Relaxed structures: Ce(111) on Ti2N(101) (anti-rutile structure)

The metal film is strained to fit the substrate, and the learned potential PET-MAD placed it. DFT then relaxed the substrate's upper half and the film's two nearest planes, with the rest of the film rigid.

The strained film alone (24 Ce atoms), relaxed in r2SCAN+rVV10:
24
Lattice="-5.7764 0 0 0 -9.8499 0 0 0 30.2753" pbc="T T F"
Ce -1.961 -8.616 16.839
Ce -4.859 -6.989 16.831
Ce -1.966 -5.336 16.834
Ce -4.85 -3.691 16.835
Ce -1.954 -2.044 16.838
Ce -4.864 -0.392 16.842
Ce -3.13 -8.621 19.317
Ce -0.254 -6.962 19.291
Ce -3.149 -5.332 19.296
Ce -0.256 -3.694 19.291
Ce -3.149 -2.055 19.291
Ce -0.258 -0.397 19.307
Ce -5.285 -8.616 21.94
Ce -2.397 -6.974 21.94
Ce -5.285 -5.333 21.94
Ce -2.397 -3.691 21.94
Ce -5.285 -2.05 21.94
Ce -2.397 -0.408 21.94
Ce -1.434 -8.616 24.607
Ce -4.322 -6.974 24.607
Ce -1.434 -5.333 24.607
Ce -4.322 -3.691 24.607
Ce -1.434 -2.05 24.607
Ce -4.322 -0.408 24.607

The substrate's slab alone (16 N and 32 Ti atoms), relaxed in r2SCAN+rVV10:
48
Lattice="-5.7764 0 0 0 -9.8499 0 0 0 30.2753" pbc="T T F"
Ti -4.244 -6.443 5.503
Ti -1.361 -5.875 5.5
Ti -4.244 -1.518 5.503
Ti -1.361 -0.95 5.5
N -3.103 -9.793 5.941
N -0.214 -7.443 5.941
N -3.103 -4.868 5.941
N -0.214 -2.518 5.941
Ti -4.846 -8.944 6.745
Ti -1.957 -8.294 6.743
Ti -4.846 -4.019 6.745
Ti -1.957 -3.369 6.743
Ti -0.134 -6.412 7.863
Ti -3.022 -5.902 7.863
Ti -0.134 -1.486 7.863
Ti -3.022 -0.977 7.863
N -4.722 -9.843 8.602
N -1.834 -7.395 8.602
N -4.722 -4.918 8.602
N -1.834 -2.47 8.602
Ti -0.598 -8.849 9.362
Ti -3.486 -8.388 9.362
Ti -0.598 -3.924 9.362
Ti -3.486 -3.463 9.362
Ti -1.752 -6.407 10.426
Ti -4.64 -5.907 10.426
Ti -1.752 -1.482 10.426
Ti -4.64 -0.982 10.426
N -3.422 -7.383 11.173
N -0.534 -4.931 11.172
N -3.422 -2.458 11.173
N -0.534 -0.006 11.172
Ti -2.25 -8.894 11.902
Ti -5.138 -8.345 11.902
Ti -2.25 -3.969 11.902
Ti -5.138 -3.42 11.902
Ti -3.287 -6.499 13.039
Ti -0.398 -5.816 13.037
Ti -3.287 -1.574 13.039
Ti -0.398 -0.891 13.037
N -5.045 -7.329 13.835
N -2.156 -4.987 13.835
N -5.045 -2.404 13.835
N -2.156 -0.062 13.835
Ti -3.92 -8.921 14.256
Ti -1.035 -8.317 14.255
Ti -3.92 -3.996 14.256
Ti -1.035 -3.392 14.255

The strained film alone (24 Ce atoms), relaxed in r2SCAN+rVV10:
24
Lattice="-5.7764 0 0 0 -9.8499 0 0 0 30.2753" pbc="T T F"
Ce -1.217 -8.618 16.576
Ce -4.105 -6.976 16.576
Ce -1.217 -5.335 16.576
Ce -4.105 -3.693 16.576
Ce -1.217 -2.051 16.576
Ce -4.105 -0.41 16.576
Ce -3.063 -8.613 19.259
Ce -0.175 -6.972 19.259
Ce -3.063 -5.33 19.259
Ce -0.175 -3.688 19.259
Ce -3.063 -2.047 19.259
Ce -0.175 -0.405 19.259
Ce -4.986 -8.617 21.885
Ce -2.098 -6.975 21.885
Ce -4.986 -5.333 21.885
Ce -2.098 -3.692 21.885
Ce -4.986 -2.05 21.885
Ce -2.098 -0.408 21.885
Ce -1.135 -8.617 24.553
Ce -4.023 -6.975 24.553
Ce -1.135 -5.333 24.553
Ce -4.023 -3.692 24.553
Ce -1.135 -2.05 24.553
Ce -4.023 -0.408 24.553
